Relaxed surfaces of SrGa2As2 (P2/m)

Miller indices refer to the conventional cell with roughly a = 9.6 Å, b = 4.1 Å, c = 12.6 Å, beta = 95.9°. A slab's termination, or an adsorbate's site, needn't be the most stable one. Unless it was free, the lattice is the bulk crystal's, which may come from another functional.

A (100) slab with C added as an adsorbate (16 As, 1 C, 16 Ga and 8 Sr atoms), relaxed in RPBE with the first 27 atoms held:
41
Lattice="8.2961 0 0 0 12.8351 0 0 0 25.1735" pbc="T T F"
Sr 0 0.309 6.559
As 0 3.224 6.675
As 4.148 3.262 6.769
Ga 0 6.023 7.033
Ga 4.148 5.346 8.046
Ga 2.053 2.553 8.06
Ga 6.243 2.553 8.06
As 2.1 12.808 8.704
As 6.196 12.808 8.704
Sr 2.058 9.607 8.809
Sr 6.238 9.607 8.809
As 2.077 6.375 8.972
As 6.219 6.375 8.972
Ga 2.027 3.958 10.118
Ga 6.269 3.958 10.118
Ga 0 12.602 10.233
Ga 4.148 12.654 10.309
As 4.148 10.112 10.938
As 0 10.094 10.989
Sr 0 6.894 11.31
Sr 4.148 6.962 11.364
As 0 3.744 11.736
As 4.148 3.763 11.684
Ga 0 1.203 12.364
Ga 4.148 1.254 12.441
Ga 2.121 9.898 12.555
Ga 6.175 9.898 12.555
As 1.94 7.309 13.772
As 6.621 7.684 13.763
Sr 2.086 4.238 13.912
As 2.082 1.017 13.973
As 6.234 1.143 13.979
Sr 5.822 4.666 14.028
C 3.581 6.428 14.461
Ga 6.314 11.401 14.527
Ga 2.078 11.33 14.565
Ga 4.49 8.07 15.006
Ga 0.242 8.732 14.953
As 4.208 10.452 15.867
As 0.043 10.894 16.035
Sr 4.18 0.567 16.083

A (100) slab with C added as an adsorbate (16 As, 1 C, 16 Ga and 8 Sr atoms), relaxed in RPBE with the first 27 atoms held:
41
Lattice="8.2961 0 0 0 12.8351 0 0 0 25.1735" pbc="T T F"
Sr 0 0.309 6.559
As 0 3.224 6.675
As 4.148 3.262 6.769
Ga 0 6.023 7.033
Ga 4.148 5.346 8.046
Ga 2.053 2.553 8.06
Ga 6.243 2.553 8.06
As 2.1 12.808 8.704
As 6.196 12.808 8.704
Sr 2.058 9.607 8.809
Sr 6.238 9.607 8.809
As 2.077 6.375 8.972
As 6.219 6.375 8.972
Ga 2.027 3.958 10.118
Ga 6.269 3.958 10.118
Ga 0 12.602 10.233
Ga 4.148 12.654 10.309
As 4.148 10.112 10.938
As 0 10.094 10.989
Sr 0 6.894 11.31
Sr 4.148 6.962 11.364
As 0 3.744 11.736
As 4.148 3.763 11.684
Ga 0 1.203 12.364
Ga 4.148 1.254 12.441
Ga 2.121 9.898 12.555
Ga 6.175 9.898 12.555
As 6.147 7.232 13.795
As 2.415 7.672 13.756
Sr 6.234 4.199 13.909
As 6.267 0.974 13.967
As 2.032 1.112 13.976
Sr 1.668 4.664 14.08
C 7.757 6.374 14.524
Ga 6.326 11.275 14.637
Ga 1.998 11.362 14.585
Ga 4.4 8.613 14.892
Ga 0.275 8.106 15.037
Sr 4.139 0.797 16.026
As 0.045 10.43 15.957
As 4.157 10.723 16.069

A (100) slab with C added as an adsorbate (16 As, 1 C, 16 Ga and 8 Sr atoms), relaxed in RPBE with the first 27 atoms held:
41
Lattice="8.2961 0 0 0 12.8351 0 0 0 25.1735" pbc="T T F"
Sr 0 0.309 6.559
As 0 3.224 6.675
As 4.148 3.262 6.769
Ga 0 6.023 7.033
Ga 4.148 5.346 8.046
Ga 2.053 2.553 8.06
Ga 6.243 2.553 8.06
As 2.1 12.808 8.704
As 6.196 12.808 8.704
Sr 2.058 9.607 8.809
Sr 6.238 9.607 8.809
As 2.077 6.375 8.972
As 6.219 6.375 8.972
Ga 2.027 3.958 10.118
Ga 6.269 3.958 10.118
Ga 0 12.602 10.233
Ga 4.148 12.654 10.309
As 4.148 10.112 10.938
As 0 10.094 10.989
Sr 0 6.894 11.31
Sr 4.148 6.962 11.364
As 0 3.744 11.736
As 4.148 3.763 11.684
Ga 0 1.203 12.364
Ga 4.148 1.254 12.441
Ga 2.121 9.898 12.555
Ga 6.175 9.898 12.555
As 2.181 7.314 13.724
As 6.032 7.595 13.76
As 2.034 0.999 13.955
As 6.266 1.078 13.962
Sr 2.024 4.258 13.98
Sr 6.365 4.406 13.962
Ga 1.993 11.309 14.607
Ga 6.302 11.356 14.585
C 0.671 6.483 14.66
Ga 4.032 8.634 14.817
Ga 8.106 8.197 15.107
Sr 4.16 0.868 16.048
As 8.273 10.519 15.973
As 4.153 10.737 16.037

A (100) slab (16 As, 16 Ga and 8 Sr atoms), relaxed in RPBE with the first 27 atoms held:
40
Lattice="8.2961 0 0 0 12.8351 0 0 0 25.1735" pbc="T T F"
Sr 0 0.309 6.559
As 0 3.224 6.675
As 4.148 3.262 6.769
Ga 0 6.023 7.033
Ga 4.148 5.346 8.046
Ga 2.053 2.553 8.06
Ga 6.243 2.553 8.06
As 2.1 12.808 8.704
As 6.196 12.808 8.704
Sr 2.058 9.607 8.809
Sr 6.238 9.607 8.809
As 2.077 6.375 8.972
As 6.219 6.375 8.972
Ga 2.027 3.958 10.118
Ga 6.269 3.958 10.118
Ga 0 12.602 10.233
Ga 4.148 12.654 10.309
As 4.148 10.112 10.938
As 0 10.094 10.989
Sr 0 6.894 11.31
Sr 4.148 6.962 11.364
As 0 3.744 11.736
As 4.148 3.763 11.684
Ga 0 1.203 12.364
Ga 4.148 1.254 12.441
Ga 2.121 9.898 12.555
Ga 6.175 9.898 12.555
As 2.067 7.478 13.697
As 6.228 7.477 13.7
Sr 2.089 4.243 13.857
Sr 6.207 4.243 13.858
As 2.048 1.049 13.97
As 6.248 1.049 13.97
Ga 0 8.505 14.617
Ga 2.098 11.302 14.612
Ga 6.2 11.304 14.612
Ga 4.142 7.825 15.624
As 0.001 10.59 15.887
As 4.149 10.633 15.997
Sr 4.148 0.715 16.102
